Relaxed crystal structures

CaAlON (P3m1), relaxed in r2SCAN:
{"group": "P3m1", "cell": {"a": 3.226, "c": 5.445}, "sites": [["Ca", "1a", 0, 0, 0], ["O", "1b", "1/3", "2/3", 0.218], ["Al", "1b", "1/3", "2/3", 0.5394], ["N", "1c", "2/3", "1/3", 0.6657]]}

CaAl4ON4 (R3m), relaxed in r2SCAN:
{"group": "R3m", "cell": {"a": 3.15, "c": 38.751}, "sites": [["Ca", "3a", 0, 0, 0], ["O", "3a", 0, 0, 0.3636], ["Al", "3a", 0, 0, 0.4092], ["N", "3a", 0, 0, 0.0909], ["Al", "3a", 0, 0, 0.1396], ["N", "3a", 0, 0, 0.4883], ["Al", "3a", 0, 0, 0.5369], ["N", "3a", 0, 0, 0.2188], ["Al", "3a", 0, 0, 0.2674], ["N", "3a", 0, 0, 0.618]]}

CaAl2CO2 (P-3m1), relaxed in r2SCAN:
{"group": "P-3m1", "cell": {"a": 3.275, "c": 7.943}, "sites": [["Ca", "1a", 0, 0, 0], ["O", "2d", "1/3", "2/3", 0.1634], ["Al", "2d", "1/3", "2/3", 0.3764], ["C", "1b", 0, 0, 0.5]]}

CaGaAl3ON4 (R3m), relaxed in r2SCAN:
{"group": "R3m", "cell": {"a": 3.17, "c": 38.906}, "sites": [["Ca", "3a", 0, 0, 0], ["O", "3a", 0, 0, 0.3634], ["Al", "3a", 0, 0, 0.4087], ["N", "3a", 0, 0, 0.0903], ["Al", "3a", 0, 0, 0.1387], ["N", "3a", 0, 0, 0.4873], ["Al", "3a", 0, 0, 0.5357], ["N", "3a", 0, 0, 0.2173], ["Ga", "3a", 0, 0, 0.2674], ["N", "3a", 0, 0, 0.6199]]}

CaAl3SiCON3 (R3m), relaxed in r2SCAN:
{"group": "R3m", "cell": {"a": 3.151, "c": 38.697}, "sites": [["Ca", "3a", 0, 0, 0], ["O", "3a", 0, 0, 0.3641], ["Al", "3a", 0, 0, 0.4095], ["N", "3a", 0, 0, 0.0916], ["Al", "3a", 0, 0, 0.1401], ["N", "3a", 0, 0, 0.4892], ["Al", "3a", 0, 0, 0.5378], ["N", "3a", 0, 0, 0.2194], ["Si", "3a", 0, 0, 0.2664], ["C", "3a", 0, 0, 0.6142]]}

CaGa2AlON3 (P3m1), relaxed in r2SCAN:
{"group": "P3m1", "cell": {"a": 3.211, "c": 10.572}, "sites": [["Ca", "1a", 0, 0, 0], ["O", "1b", "1/3", "2/3", 0.1104], ["Al", "1b", "1/3", "2/3", 0.2764], ["N", "1a", 0, 0, 0.3305], ["Ga", "1a", 0, 0, 0.5145], ["N", "1b", "1/3", "2/3", 0.5765], ["Ga", "1b", "1/3", "2/3", 0.7599], ["N", "1c", "2/3", "1/3", 0.8305]]}

CaGa2AlON3 (R3m), relaxed in r2SCAN:
{"group": "R3m", "cell": {"a": 3.208, "c": 31.759}, "sites": [["Ca", "3a", 0, 0, 0], ["O", "3a", 0, 0, 0.7035], ["Al", "3a", 0, 0, 0.7587], ["N", "3a", 0, 0, 0.1104], ["Ga", "3a", 0, 0, 0.1719], ["N", "3a", 0, 0, 0.5259], ["Ga", "3a", 0, 0, 0.5868], ["N", "3a", 0, 0, 0.277]]}

CaGa2AlON3 (P63mc), relaxed in r2SCAN:
{"group": "P6_3mc", "cell": {"a": 3.212, "c": 21.128}, "sites": [["Ca", "2b", "1/3", "2/3", 0], ["O", "2a", 0, 0, 0.0551], ["Al", "2a", 0, 0, 0.1382], ["N", "2b", "1/3", "2/3", 0.1651], ["Ga", "2b", "1/3", "2/3", 0.2573], ["N", "2a", 0, 0, 0.288], ["Ga", "2a", 0, 0, 0.3798], ["N", "2b", "1/3", "2/3", 0.415]]}
